Relaxed structures: K2MgZnF6

One point defect at a time was put into K2MgZnF6: K vacancy; Mg-on-K antisite; Cu interstitial. The perfect cell has 30 atoms. Its lattice was held, and the atoms relaxed.

A neutral K vacancy in K2MgZnF6 (Fm-3m), 30-atom cell, spin-polarized, relaxed in PBE (Quantum ESPRESSO):
{"group": "I-4m2", "cell": {"a": 5.776, "c": 24.507}, "sites": [["F", "4f", 0, 0.5, 0.0001], ["F", "4f", 0, 0.5, 0.1667], ["F", "4f", 0, 0.5, 0.6675], ["F", "8h", 0.248, 0.252, 0.75], ["F", "16j", 0.2422, 0.2436, 0.4136], ["K", "2b", 0, 0, 0.5], ["K", "4e", 0, 0, 0.1636], ["K", "4e", 0, 0, 0.333], ["Mg", "2d", 0, 0.5, 0.75], ["Mg", "4f", 0, 0.5, 0.0804], ["Zn", "2c", 0, 0.5, 0.25], ["Zn", "4f", 0, 0.5, 0.5813]]}

A neutral Mg-on-K antisite in K2MgZnF6 (Fm-3m), 30-atom cell, spin-polarized, relaxed in PBE (Quantum ESPRESSO):
30
Lattice="-4.0845 4.0845 0 -4.0845 -4.0845 0 0 -4.0845 12.2534" pbc="T T T"
Mg -4.1 -3.228 0.011
K -4.1 0.207 0.011
F -5.893 -2.245 0.057
F -4.113 -2.374 1.898
Mg -6.148 -2.036 2.09
Zn -1.97 -2.015 2.079
F -5.893 -0.056 2.085
F -2.262 0.012 2.121
F -4.031 2.156 2.113
K -4.079 -4.084 4.109
F -2.13 -2.055 4.136
F -6.035 -2.043 4.083
K -4.09 0.009 4.15
F -2.057 -4.059 6.138
Zn -6.142 -2.043 6.138
Mg -2.057 -2.042 6.138
F -0.042 -2.04 6.065
F -2.057 -0.027 6.138
F -4.073 -2.04 6.211
K -4.11 -4.075 8.126
F -1.985 -2.055 8.14
F -6.249 -2.043 8.193
K -4.12 0 8.167
F -5.937 -4.073 10.155
F -2.306 -4.14 10.191
Mg -6.136 -2.036 10.186
Zn -2.145 -2.015 10.197
F -4.168 -1.928 10.163
F -4.086 -6.458 10.378
F -2.307 -6.33 12.219

A neutral Cu interstitial in K2MgZnF6 (Fm-3m), 30-atom cell, spin-polarized, relaxed in PBE (Quantum ESPRESSO):
31
Lattice="-4.0845 4.0845 0 -4.0845 -4.0845 0 0 -4.0845 12.2534" pbc="T T T"
F -2.135 2.074 0.011
F -4.772 -3.036 2.108
Zn -1.656 -2.346 2.108
Mg -6.403 -2.058 2.108
Cu -3.713 -1.468 2.108
F -5.631 -0.286 2.108
F -3.196 0.358 2.108
F -4.073 2.728 2.108
F -6.219 -2.011 4.206
K -4.034 -4.069 4.352
F -1.8 -2.103 4.355
K -4.045 0.07 4.568
Zn -6.075 -2.025 6.231
F -3.996 -2.026 6.227
F -6.059 -4.099 6.271
F -1.992 -4.05 6.316
Mg -1.97 -2.031 6.279
F -4.044 -6.113 6.37
K -4.024 -4.069 8.21
F -6.066 -2.031 8.24
F -1.982 -2.031 8.23
K -4.024 0.015 8.26
F -4.044 -2.028 10.099
F -3.996 -6.11 10.243
F -6.076 -4.05 10.154
F -1.975 -4.099 10.199
Mg -6.055 -2.031 10.191
Zn -1.991 -2.025 10.239
K -4.045 -4.014 11.901
K -8.119 -4.069 12.118
F -5.884 -2.103 12.115
